Relaxed structures from a DFT study of C substituting for Si at the (131) twin boundary in C54 TiSi2

They can include metastable forms and reference structures, such as a clean host or a free molecule. Learned potentials proposed many of the starting structures, and made any amorphous part.

A slab (CSi95Ti48), relaxed in r2SCAN with the first 24 atoms held:
144
Lattice="6.2638 7.4844 0 -3.5063 7.4844 0 0 0 38.73" pbc="T T F"
Si 1.315 4.378 17.936
Si 2.694 11.862 17.936
Ti 0.093 6.913 18.009
Ti 4.978 6.913 18.009
Si -1.007 9.375 18.069
Si 3.877 9.375 18.069
Si -2.359 6.437 18.291
Si 2.526 6.437 18.291
Si 0.026 1.689 18.4
Si 1.405 9.173 18.4
Ti -1.11 4.064 18.481
Ti 0.269 11.548 18.481
Ti 1.395 2.971 20.236
Si 0.334 5.364 20.227
Ti 2.774 10.455 20.236
Si 1.713 12.848 20.227
Si -0.907 8.068 20.274
Si 3.978 8.069 20.274
Si 0.205 0.783 20.758
Ti -2.143 5.876 20.789
Ti 2.742 5.876 20.789
Si 1.584 8.267 20.758
Si -1.062 3.403 20.951
Si 0.317 10.887 20.951
Si 1.092 1.936 6.496
Ti -0.034 4.475 6.54
Si -1.267 6.989 6.534
Si 3.617 6.989 6.534
Si 2.471 9.419 6.496
Ti 1.344 11.96 6.54
Si 1.172 6.691 7.027
Si 2.551 14.175 7.027
Si 2.394 4.011 7.106
Ti 0.052 9.141 7.098
Ti 4.937 9.141 7.097
Si 3.772 11.495 7.106
Si -1.224 5.548 8.696
Si 3.661 5.548 8.696
Si -0.027 2.967 8.814
Ti -2.409 7.975 8.791
Ti 2.475 7.975 8.791
Si 1.351 10.452 8.814
Ti 1.215 5.13 9.307
Si -1.109 10.134 9.294
Si 3.777 10.134 9.294
Ti 2.594 12.614 9.307
Si 0.037 7.597 9.37
Si 4.922 7.597 9.37
Si -0.063 1.494 11.053
Ti -1.228 3.973 11.074
Si -2.404 6.454 11.096
Si 2.481 6.454 11.096
Si 1.315 8.979 11.053
Ti 0.151 11.457 11.074
Si 0.041 6.114 11.612
Si 4.926 6.114 11.612
Ti -1.123 8.591 11.65
Ti 3.762 8.591 11.65
Si 1.214 3.588 11.654
Si 2.593 11.073 11.654
Si 2.489 4.987 13.309
Si 3.868 12.472 13.309
Ti 1.314 7.462 13.362
Ti 6.199 7.462 13.362
Si 0.149 9.935 13.395
Si 5.034 9.935 13.395
Si 1.216 2.11 13.899
Ti 0.05 4.591 13.931
Si 2.594 9.594 13.899
Ti 1.429 12.075 13.931
Si -1.128 7.067 13.967
Si 3.757 7.067 13.967
Ti 2.49 3.461 15.626
Si 0.142 8.468 15.632
Si 5.027 8.467 15.632
Ti 3.869 10.945 15.627
Si 1.339 5.949 15.657
Si 2.717 13.433 15.658
Si 0.044 3.075 16.224
Si -1.095 5.59 16.16
Si 3.79 5.59 16.16
Si 1.422 10.56 16.224
Ti -2.293 8.087 16.256
Ti 2.591 8.087 16.256
Ti 0.245 6.982 22.454
Ti 5.132 6.983 22.454
Si -0.933 9.442 22.496
Si 3.956 9.444 22.499
Si 1.444 4.511 22.56
Si 2.824 11.997 22.566
Ti 0.142 2.385 23.067
Si -1.003 4.842 23.065
Si 3.882 4.841 23.059
Si -2.202 7.377 23.123
Si 2.683 7.375 23.117
Ti 1.52 9.869 23.057
Ti 2.591 3.523 24.819
Si 1.419 5.99 24.785
Si 0.266 8.527 24.831
Si 5.154 8.524 24.843
Ti 3.974 11.01 24.828
Si 2.803 13.486 24.796
Si -2.182 8.861 25.345
Si 2.707 8.862 25.328
Si 0.154 3.916 25.424
Ti -1.019 6.395 25.383
Ti 3.859 6.391 25.37
Si 1.529 11.4 25.398
Si 0.259 9.997 27.044
Si -1.115 2.505 27.068
Si -2.286 5.055 27.141
Si 2.586 5.051 27.121
Ti -3.445 7.524 27.101
Ti 1.428 7.514 27.059
Ti 2.711 10.395 27.638
Si 1.527 12.873 27.617
Ti 1.323 2.908 27.678
Si 0.145 5.402 27.677
Si -1.006 7.906 27.692
Si 3.863 7.896 27.678
Si 1.473 9.055 29.345
Ti -1.131 4.016 29.413
Si -2.271 6.505 29.384
Si 2.545 6.517 29.369
Ti 0.252 11.546 29.377
Si 0.058 1.564 29.46
Ti 5.013 6.888 29.925
Si 3.892 9.335 29.916
Si -0.974 9.392 29.859
Si 2.692 11.963 30.028
Si 1.294 4.505 30.108
Ti 0.127 7.008 30.204
Si 1.243 10.233 31.52
Ti -2.241 8.043 31.643
Ti 2.561 8.024 31.629
Si -0.032 2.918 31.716
Si -1.244 5.473 31.681
Si 3.731 5.574 31.679
C -0.345 8.915 31.732
Ti 2.441 3.353 32.169
Si 4.996 8.289 32.245
Ti 3.766 10.812 32.157
Si 2.612 13.375 32.219
Si 1.356 5.793 32.31
